Relaxed structures from a DFT study of Sn(NMe2)4 adsorbed on hydroxylated monoclinic HfO2(-111), with 2.3 terminal OH and 2.3 bridging OH per nm²

They can include metastable forms and reference structures, such as a clean host or a free molecule. Learned potentials proposed many of the starting structures, and made any amorphous part.

A slab (C8H36Hf36N4O78Sn), relaxed in r2SCAN+rVV10 with the first 45 atoms held:
163
Lattice="11.8704 0 0 -4.9449 11.0328 0 0 0 35" pbc="T T F"
H 5.751 0.775 5.004
H 0.148 4.439 5
H 6.411 8.122 5.001
O 6.536 0.742 5.556
O 0.933 4.409 5.553
O 7.196 8.091 5.554
H 7.313 2.317 5.789
H 1.708 5.995 5.787
H -3.897 9.674 5.787
O 7.827 3.063 6.194
O 2.221 6.74 6.193
O -3.384 10.418 6.194
O 10.59 0.437 6.717
O 4.985 4.115 6.717
O -0.62 7.793 6.717
O 4.18 0.523 6.891
O -1.425 4.201 6.891
O 4.84 7.878 6.891
O 1.743 1.992 7.309
Hf 9.5 2.307 7.263
O 8.008 5.67 7.308
Hf 3.895 5.984 7.263
O 2.403 9.348 7.307
Hf -1.71 9.662 7.263
Hf 6.26 0.164 7.485
O 8.253 0.694 7.528
Hf 3.756 2.563 7.468
Hf 0.655 3.841 7.484
O 2.648 4.372 7.528
Hf -1.849 6.241 7.467
Hf 6.92 7.519 7.484
O -2.957 8.05 7.527
Hf 4.416 9.918 7.467
Hf 0.508 0.409 7.787
Hf 6.774 4.087 7.787
Hf 1.168 7.764 7.787
O 5.817 2.115 8.188
O 0.213 5.793 8.187
O 6.478 9.47 8.187
O -0.555 2.245 8.378
O 5.71 5.923 8.378
O 0.104 9.6 8.378
O 8.502 3.201 8.729
O 2.897 6.879 8.728
O -2.708 10.556 8.728
O 3.698 2.758 9.427
O -1.9 6.465 9.443
O 4.371 10.138 9.427
O 6.606 0.142 9.795
O 1.008 3.835 9.782
O 7.296 7.522 9.8
O 0.204 0.291 9.943
O 6.471 3.982 9.937
O 0.861 7.659 9.953
Hf 5.498 1.974 10.285
Hf -0.125 5.67 10.316
Hf 6.156 9.327 10.281
Hf -0.271 2.284 10.53
Hf 6.008 5.969 10.528
O 4.876 7.771 10.539
O 4.226 0.409 10.617
O -1.392 4.091 10.57
Hf 0.376 9.632 10.613
O 9.635 1.674 10.707
O 4.029 5.363 10.685
O -1.597 9.029 10.7
Hf -2.682 10.851 10.745
Hf 8.51 3.51 10.764
Hf 2.91 7.18 10.752
Hf 8.357 0.118 10.965
Hf 2.758 3.808 10.954
Hf -2.823 7.438 11.031
O 1.776 1.789 11.33
O 2.42 9.163 11.346
O 8.031 5.481 11.36
O 7.228 1.951 11.498
O 1.627 5.633 11.512
O -3.976 9.32 11.552
O 4.548 2.992 11.822
O 5.176 10.271 11.843
O -1.062 6.63 11.91
O -0.245 2.646 12.543
O 6.016 6.355 12.531
O 0.319 9.841 12.664
O 8.827 3.495 12.906
O 3.221 7.202 12.902
O 2.426 3.683 13.034
O -2.336 10.894 12.958
O 8.038 0.001 13.062
O -3.146 7.387 13.146
Hf 1.486 1.725 13.454
Hf 2.137 9.023 13.47
Hf 7.685 5.412 13.562
Hf -3.614 9.377 13.698
O 0.194 0.177 13.765
O 5.598 1.403 13.81
Hf 7.605 1.94 13.772
Hf 4.5 3.242 13.768
Hf 2.006 5.613 13.767
Hf 5.128 10.582 13.783
O 6.505 3.76 13.914
O 0.006 5.072 13.875
Hf -1.264 3.46 14.028
Hf -1.107 6.848 13.965
O 0.924 7.441 14.004
O 6.33 8.832 13.983
Hf 5.077 7.131 14.082
Hf -0.586 10.913 14.246
O 9.681 1.561 14.418
O 4.067 5.249 14.374
O 3.258 1.749 14.525
O 9.495 5.289 14.579
O -1.677 8.887 14.629
O 3.935 9.018 14.561
O 6.647 6.303 15.021
O 1.238 10.088 15.044
O 0.427 2.658 15.096
H 0.972 3.408 15.464
H 1.749 10.824 15.461
O 7.372 1.419 15.743
O 1.827 4.874 15.699
O -3.565 9.947 15.797
H 2.689 4.774 16.113
H 8.216 1.381 16.201
H -4.268 10.467 16.194
H 0.836 8.389 16.318
H 6.294 8.714 16.279
H 7.615 6.869 16.372
N -0.849 7.114 16.495
H 2.214 0.984 16.61
N -0.957 10.804 16.623
H 1.204 6.693 16.656
Sn -2.076 8.877 16.819
H -0.37 5.122 16.85
H -2.106 5.466 16.923
C 0.526 7.516 16.884
H 3.692 1.815 17.053
C 3.147 0.871 17.153
C -1.122 5.846 17.185
N 7.769 7.502 17.181
C 6.502 8.259 17.242
H 0.918 10.034 17.309
H 5.684 0.747 17.435
H 5.678 7.58 17.492
C 0.214 10.825 17.533
H 0.601 7.728 17.958
H 6.556 9.023 18.017
H 2.948 0.718 18.217
H -1.024 5.927 18.276
H 7.056 5.928 18.401
C 7.835 6.697 18.415
H 8.8 6.221 18.534
H -0.126 10.714 18.57
H -3.848 10.563 18.701
N -2.258 9.192 18.86
H 7.67 7.346 19.274
H -0.748 7.839 19.411
C -3.293 9.997 19.452
C -1.519 8.464 19.859
H -4.026 9.398 20.025
H -2.873 10.733 20.159
H -2.165 7.803 20.466
H -1.016 9.149 20.562

A slab (C8H36Hf36N4O78Sn), relaxed in r2SCAN+rVV10 with the first 45 atoms held:
163
Lattice="11.8704 0 0 -4.9449 11.0328 0 0 0 35" pbc="T T F"
H 5.751 0.775 5.004
H 0.148 4.439 5
H 6.411 8.122 5.001
O 6.536 0.742 5.556
O 0.933 4.409 5.553
O 7.196 8.091 5.554
H 7.313 2.317 5.789
H 1.708 5.995 5.787
H -3.897 9.674 5.787
O 7.827 3.063 6.194
O 2.221 6.74 6.193
O -3.384 10.418 6.194
O 10.59 0.437 6.717
O 4.985 4.115 6.717
O -0.62 7.793 6.717
O 4.18 0.523 6.891
O -1.425 4.201 6.891
O 4.84 7.878 6.891
O 1.743 1.992 7.309
Hf 9.5 2.307 7.263
O 8.008 5.67 7.308
Hf 3.895 5.984 7.263
O 2.403 9.348 7.307
Hf -1.71 9.662 7.263
Hf 6.26 0.164 7.485
O 8.253 0.694 7.528
Hf 3.756 2.563 7.468
Hf 0.655 3.841 7.484
O 2.648 4.372 7.528
Hf -1.849 6.241 7.467
Hf 6.92 7.519 7.484
O -2.957 8.05 7.527
Hf 4.416 9.918 7.467
Hf 0.508 0.409 7.787
Hf 6.774 4.087 7.787
Hf 1.168 7.764 7.787
O 5.817 2.115 8.188
O 0.213 5.793 8.187
O 6.478 9.47 8.187
O -0.555 2.245 8.378
O 5.71 5.923 8.378
O 0.104 9.6 8.378
O 8.502 3.201 8.729
O 2.897 6.879 8.728
O -2.708 10.556 8.728
O 3.698 2.764 9.425
O -1.906 6.469 9.447
O 4.372 10.125 9.436
O 6.613 0.138 9.787
O 1.002 3.839 9.784
O 7.293 7.514 9.806
O 0.207 0.286 9.946
O 6.473 3.982 9.935
O 0.861 7.663 9.95
Hf 5.494 1.97 10.283
Hf -0.137 5.676 10.328
Hf 6.165 9.327 10.294
Hf -0.266 2.28 10.524
Hf 6.001 5.968 10.529
O 4.22 0.413 10.61
O -1.39 4.085 10.592
O 4.88 7.775 10.585
Hf 0.388 9.639 10.599
O 9.634 1.662 10.68
Hf 8.512 3.478 10.746
O 4.022 5.374 10.679
Hf 2.898 7.187 10.746
O -1.589 9.033 10.706
Hf -2.688 10.846 10.753
Hf 8.359 0.105 10.983
Hf 2.753 3.816 10.952
Hf -2.816 7.454 11.043
O 1.776 1.795 11.326
O 8.039 5.464 11.356
O 2.431 9.159 11.355
O 7.226 1.933 11.488
O 1.62 5.649 11.506
O -3.968 9.3 11.564
O 4.561 3.017 11.811
O -1.081 6.637 11.924
O 5.217 10.305 11.869
O -0.26 2.578 12.545
O 6.013 6.303 12.551
O 0.375 9.905 12.623
O 8.802 3.461 12.876
O 3.189 7.214 12.909
O -2.378 10.913 12.947
O 2.426 3.704 13.021
O 3.101 11.027 13.082
O -3.184 7.334 13.181
Hf 1.477 1.716 13.461
Hf 7.736 5.329 13.463
Hf 2.09 9.046 13.505
O 5.604 1.429 13.797
Hf 7.598 1.918 13.792
Hf 4.509 3.264 13.755
Hf 1.984 5.612 13.787
Hf -3.562 9.322 13.78
Hf 5.165 10.571 13.818
O 0.006 5.076 13.868
O 0.259 0.117 13.965
Hf -1.257 3.442 14.024
O 6.518 3.784 13.965
Hf -1.145 6.865 14.008
Hf 4.995 7.168 14.017
O 6.32 8.777 13.977
O 0.913 7.443 14.095
Hf -0.632 10.921 14.191
O 9.697 1.555 14.415
O 4.103 5.286 14.369
O -1.513 8.942 14.402
O 3.262 1.791 14.472
O 9.484 5.203 14.495
O 3.922 9.022 14.552
O 0.43 2.691 15.081
O 6.657 6.324 15.099
O 1.144 10.097 15.089
H 0.984 3.428 15.463
H 7.214 7.015 15.481
H 1.68 10.821 15.494
O 7.393 1.385 15.747
O 1.899 4.838 15.686
O -3.538 9.021 15.869
H 2.762 4.776 16.104
H 1.535 0.381 16.232
H 8.227 1.345 16.223
H 7.528 9.181 16.372
H 0.522 6.357 16.494
N -1.537 6.907 16.454
N -1.322 10.989 16.469
H 8.892 5.366 16.63
H 2.54 1.76 16.662
H -0.612 5.044 16.737
H 1.453 8.096 16.651
C 2.389 0.694 16.83
H 4.906 1.603 16.791
C -0.416 6.099 16.965
H 8.273 6.978 17.026
C -2.736 6.32 17.097
Sn -1.539 8.944 17.126
H 5.61 0.044 17.237
C 4.696 0.625 17.237
H 2.19 9.36 17.619
C 1.523 8.48 17.666
H 2.162 0.543 17.89
H -0.299 6.195 18.05
H -4.388 10.185 18.079
H -2.546 6.145 18.16
N 0.229 8.814 18.211
H 4.386 0.785 18.275
H 2.032 7.725 18.289
H 7.055 8.507 18.517
N -2.76 9.042 18.791
C -4.165 9.369 18.769
H 1.077 10.358 19.398
C 0.381 9.505 19.473
H -1.476 7.729 19.826
H 7.384 9.711 19.763
H -0.574 9.886 19.837
H -3.188 7.277 19.903
C -2.489 8.129 19.888
H 0.789 8.831 20.243
H -2.59 8.642 20.855

A slab (C8H36Hf36N4O78Sn), relaxed in r2SCAN+rVV10 with the first 45 atoms held:
163
Lattice="11.8704 0 0 -4.9449 11.0328 0 0 0 35" pbc="T T F"
H 5.751 0.775 5.004
H 0.148 4.439 5
H 6.411 8.122 5.001
O 6.536 0.742 5.556
O 0.933 4.409 5.553
O 7.196 8.091 5.554
H 7.313 2.317 5.789
H 1.708 5.995 5.787
H -3.897 9.674 5.787
O 7.827 3.063 6.194
O 2.221 6.74 6.193
O -3.384 10.418 6.194
O 10.59 0.437 6.717
O 4.985 4.115 6.717
O -0.62 7.793 6.717
O 4.18 0.523 6.891
O -1.425 4.201 6.891
O 4.84 7.878 6.891
O 1.743 1.992 7.309
Hf 9.5 2.307 7.263
O 8.008 5.67 7.308
Hf 3.895 5.984 7.263
O 2.403 9.348 7.307
Hf -1.71 9.662 7.263
Hf 6.26 0.164 7.485
O 8.253 0.694 7.528
Hf 3.756 2.563 7.468
Hf 0.655 3.841 7.484
O 2.648 4.372 7.528
Hf -1.849 6.241 7.467
Hf 6.92 7.519 7.484
O -2.957 8.05 7.527
Hf 4.416 9.918 7.467
Hf 0.508 0.409 7.787
Hf 6.774 4.087 7.787
Hf 1.168 7.764 7.787
O 5.817 2.115 8.188
O 0.213 5.793 8.187
O 6.478 9.47 8.187
O -0.555 2.245 8.378
O 5.71 5.923 8.378
O 0.104 9.6 8.378
O 8.502 3.201 8.729
O 2.897 6.879 8.728
O -2.708 10.556 8.728
O 3.699 2.759 9.428
O -1.903 6.449 9.431
O 4.361 10.13 9.446
O 6.625 0.138 9.803
O 1.007 3.831 9.778
O 7.267 7.523 9.803
O 0.204 0.293 9.943
O 6.468 3.977 9.946
O 0.868 7.658 9.938
Hf 5.504 1.97 10.293
Hf -0.113 5.655 10.288
Hf 6.128 9.349 10.33
Hf -0.27 2.275 10.536
Hf 0.394 9.633 10.543
O 4.225 0.411 10.611
O -1.383 4.093 10.601
Hf 5.994 5.969 10.581
O 4.876 7.764 10.603
O 9.632 1.671 10.684
Hf 8.51 3.491 10.741
O 4.022 5.36 10.687
O -1.597 9.041 10.663
Hf -2.696 10.855 10.74
Hf 2.914 7.172 10.757
Hf 8.394 0.098 11.033
Hf 2.758 3.795 10.963
Hf -2.852 7.476 10.972
O 1.77 1.797 11.334
O 8.041 5.481 11.322
O 2.427 9.144 11.371
O 7.245 1.942 11.504
O 1.631 5.633 11.503
O -3.983 9.313 11.546
O 4.538 2.999 11.821
O -1.05 6.695 11.832
O 5.202 10.298 11.926
O -0.285 2.548 12.554
O 6.001 6.265 12.618
O 0.347 9.847 12.581
O 8.802 3.524 12.89
O 3.207 7.188 12.948
O -2.391 10.886 12.9
O 2.417 3.653 13.056
O -3.166 7.353 13.076
O 3.077 11.021 13.133
Hf 1.468 1.7 13.478
Hf 7.733 5.355 13.46
Hf 2.127 9.026 13.496
O 5.572 1.368 13.673
O -0.011 5.082 13.7
Hf -3.622 9.31 13.737
Hf 7.571 1.943 13.772
Hf 4.484 3.198 13.779
Hf 1.988 5.602 13.766
Hf -1.106 6.883 13.789
O 0.244 0.122 13.9
O 6.485 3.759 13.92
Hf -1.268 3.484 14.004
O 0.897 7.449 14.033
O 6.295 8.748 14.015
Hf 5.146 10.595 14.003
Hf -0.606 10.829 14.026
Hf 4.988 7.137 14.204
O 4.033 5.198 14.387
O -1.608 8.927 14.443
O 9.621 1.626 14.453
O -2.33 5.327 14.541
O 3.884 9.005 14.54
O 3.253 1.66 14.575
O 0.426 2.749 15.05
O 6.808 6.288 15.043
O 1.067 10.082 15.113
H 0.932 3.526 15.432
H 1.543 10.874 15.472
O 7.137 1.488 15.713
O 1.646 4.981 15.706
O -3.782 9.251 15.9
H 7.193 6.312 15.978
H 2.428 4.837 16.243
H -2.429 7.23 16.233
H -2.905 9.035 16.239
H 7.884 1.505 16.315
H 0.61 0.348 16.431
N 5.598 10.482 16.394
H 11.13 1.457 16.581
N 4.767 7.218 16.593
H 3.182 8.643 16.597
H 3.476 10.414 16.636
H 4.178 5.211 16.732
H 2.671 6.968 16.673
C 11.502 0.478 16.877
C 3.425 7.683 17.021
H 5.879 5.441 17.051
Sn 6.457 8.571 17.092
C 4.362 10.778 17.149
C 4.9 5.877 17.207
H 9.226 0.831 17.257
C -2.667 6.984 17.266
H -2.198 6.013 17.465
N 7.764 6.88 17.459
H -2.184 7.719 17.932
H 11.581 0.446 17.969
H 3.343 7.725 18.113
H 4.393 10.378 18.168
H 4.68 5.912 18.279
H 7.83 5.237 18.781
C 7.55 6.299 18.784
H -3.466 9.961 18.815
H 6.513 6.369 19.099
N 6.446 9.225 19.05
H 8.156 6.797 19.553
H 4.598 8.417 19.636
C -4.162 9.657 19.603
C 5.531 8.779 20.071
H -3.662 8.881 20.208
H -4.301 10.531 20.258
H 5.941 7.966 20.697
H 5.273 9.605 20.753

A slab (C8H36Hf36N4O78Sn), relaxed in r2SCAN+rVV10 with the first 45 atoms held:
163
Lattice="11.8704 0 0 -4.9449 11.0328 0 0 0 35" pbc="T T F"
H 5.751 0.775 5.004
H 0.148 4.439 5
H 6.411 8.122 5.001
O 6.536 0.742 5.556
O 0.933 4.409 5.553
O 7.196 8.091 5.554
H 7.313 2.317 5.789
H 1.708 5.995 5.787
H -3.897 9.674 5.787
O 7.827 3.063 6.194
O 2.221 6.74 6.193
O -3.384 10.418 6.194
O 10.59 0.437 6.717
O 4.985 4.115 6.717
O -0.62 7.793 6.717
O 4.18 0.523 6.891
O -1.425 4.201 6.891
O 4.84 7.878 6.891
O 1.743 1.992 7.309
Hf 9.5 2.307 7.263
O 8.008 5.67 7.308
Hf 3.895 5.984 7.263
O 2.403 9.348 7.307
Hf -1.71 9.662 7.263
Hf 6.26 0.164 7.485
O 8.253 0.694 7.528
Hf 3.756 2.563 7.468
Hf 0.655 3.841 7.484
O 2.648 4.372 7.528
Hf -1.849 6.241 7.467
Hf 6.92 7.519 7.484
O -2.957 8.05 7.527
Hf 4.416 9.918 7.467
Hf 0.508 0.409 7.787
Hf 6.774 4.087 7.787
Hf 1.168 7.764 7.787
O 5.817 2.115 8.188
O 0.213 5.793 8.187
O 6.478 9.47 8.187
O -0.555 2.245 8.378
O 5.71 5.923 8.378
O 0.104 9.6 8.378
O 8.502 3.201 8.729
O 2.897 6.879 8.728
O -2.708 10.556 8.728
O 3.699 2.787 9.449
O -1.906 6.434 9.43
O 4.355 10.099 9.428
O 6.608 0.151 9.787
O 1.023 3.828 9.809
O 7.264 7.496 9.784
O 0.214 0.306 9.938
O 6.469 3.983 9.947
O 0.865 7.643 9.937
Hf 5.468 1.998 10.33
Hf -0.102 5.649 10.299
Hf 6.155 9.322 10.284
Hf -0.261 2.286 10.533
Hf 0.39 9.63 10.523
O 4.217 0.411 10.597
O -1.383 4.096 10.62
Hf 5.991 5.955 10.601
O 9.619 1.691 10.657
Hf 8.503 3.504 10.742
O 4.025 5.348 10.684
O 4.889 7.764 10.654
O -1.588 9.037 10.661
Hf -2.698 10.847 10.748
Hf 2.916 7.153 10.753
Hf 8.36 0.132 10.949
Hf 2.795 3.776 11.047
Hf -2.853 7.473 10.968
O 2.435 9.125 11.339
O 1.787 1.798 11.375
O 8.024 5.484 11.357
O 7.228 1.964 11.507
O 1.65 5.625 11.531
O -3.985 9.294 11.497
O -1.06 6.701 11.821
O 5.232 10.379 11.813
O 4.549 2.967 11.927
O 0.395 9.93 12.543
O -0.278 2.521 12.552
O 5.933 6.152 12.652
O 8.776 3.531 12.903
O -2.415 10.832 12.889
O 8.023 0.006 13.008
O 3.217 7.172 12.98
O -3.183 7.336 13.072
O 2.469 3.68 13.185
Hf 1.458 1.664 13.493
Hf 7.698 5.353 13.498
Hf 2.121 9.048 13.46
O -0.017 5.064 13.625
Hf 7.594 1.913 13.774
Hf 1.958 5.621 13.817
Hf -1.121 6.879 13.78
O 6.264 8.77 13.804
Hf -3.609 9.271 13.791
Hf 5.169 10.618 13.754
O 5.61 1.387 13.874
O 0.261 0.095 14.016
Hf 4.488 3.169 14.027
Hf -1.274 3.49 13.985
O 0.885 7.46 13.951
Hf -0.603 10.791 14.023
O 6.526 3.752 14.115
Hf 4.967 7.251 14.179
O 9.694 1.59 14.344
O -1.524 8.911 14.391
O 3.227 1.548 14.522
O -2.331 5.338 14.549
O 3.912 9.137 14.462
O 4.017 5.277 14.693
O 0.377 2.724 15.077
O 6.737 6.38 15.096
O 1.083 10.023 15.076
H 1.654 10.758 15.445
H 0.821 3.523 15.455
H 7.284 7.1 15.499
O 7.53 1.073 15.648
O 1.387 5.147 15.728
O -3.786 8.665 15.736
H 8.398 1.006 16.054
H -2.934 8.616 16.178
H 2.35 7.289 16.254
H 7.614 4.175 16.425
N 4.499 3.178 16.455
H 2.372 3.297 16.518
H 1.918 5.216 16.523
N 4.483 7.349 16.461
H 3.04 8.881 16.555
H 3.04 1.706 16.829
C 3.128 7.824 16.804
H 5.317 9.243 16.834
H 5.296 1.289 16.908
H 6.488 2.57 16.89
C 3.186 2.772 17.004
Sn 4.765 5.267 16.991
H 8.45 5.591 17.046
H 6.432 7.911 17.116
C 5.472 2.338 17.17
C 5.398 8.219 17.218
C 7.801 4.749 17.331
N 6.57 5.181 17.95
H 2.951 7.707 17.876
H 8.372 4.113 18.026
H 3.135 2.956 18.079
H 1.722 6.114 18.134
H 5.36 2.437 18.255
H 5.124 8.238 18.279
N 3.606 5.326 18.736
H 1.639 4.493 18.842
H 7.479 6.898 18.823
C 2.17 5.461 18.881
C 6.842 6.038 19.085
H 5.921 6.422 19.523
H 5.144 4.258 19.718
C 4.093 4.513 19.842
H 7.372 5.472 19.865
H 1.938 5.904 19.861
H 3.527 3.575 19.962
H 3.984 5.066 20.787

The free adsorbate (C8H24N4Sn), relaxed in r2SCAN+rVV10:
37
C8H24N4Sn
Sn 0.002 -0.001 0
C -2.416 0.457 1.72
N -1.004 0.126 1.762
C -0.707 -0.859 2.786
H -2.719 0.941 2.657
H -3.061 -0.428 1.589
H -2.626 1.148 0.902
H 0.348 -1.137 2.759
H -1.303 -1.781 2.681
H -0.923 -0.447 3.78
C 0.136 -2.852 -0.932
N -0.331 -1.528 -1.3
C -1.612 -1.574 -1.978
H 1.068 -2.789 -0.367
H 0.328 -3.449 -1.833
H -0.592 -3.41 -0.322
H -2.389 -2.095 -1.395
H -1.972 -0.566 -2.191
H -1.515 -2.106 -2.934
C 2.459 0.607 1.613
N 1.94 -0.248 0.562
C 2.924 -0.487 -0.478
H 2.847 1.567 1.235
H 1.685 0.826 2.35
H 3.288 0.107 2.133
H 3.321 0.443 -0.916
H 2.493 -1.082 -1.286
H 3.778 -1.043 -0.069
C -0.181 1.788 -2.406
N -0.601 1.649 -1.024
C -0.602 2.92 -0.325
H -0.903 2.402 -2.96
H -0.126 0.813 -2.892
H 0.803 2.274 -2.509
H -0.863 2.783 0.726
H -1.344 3.597 -0.771
H 0.372 3.435 -0.368
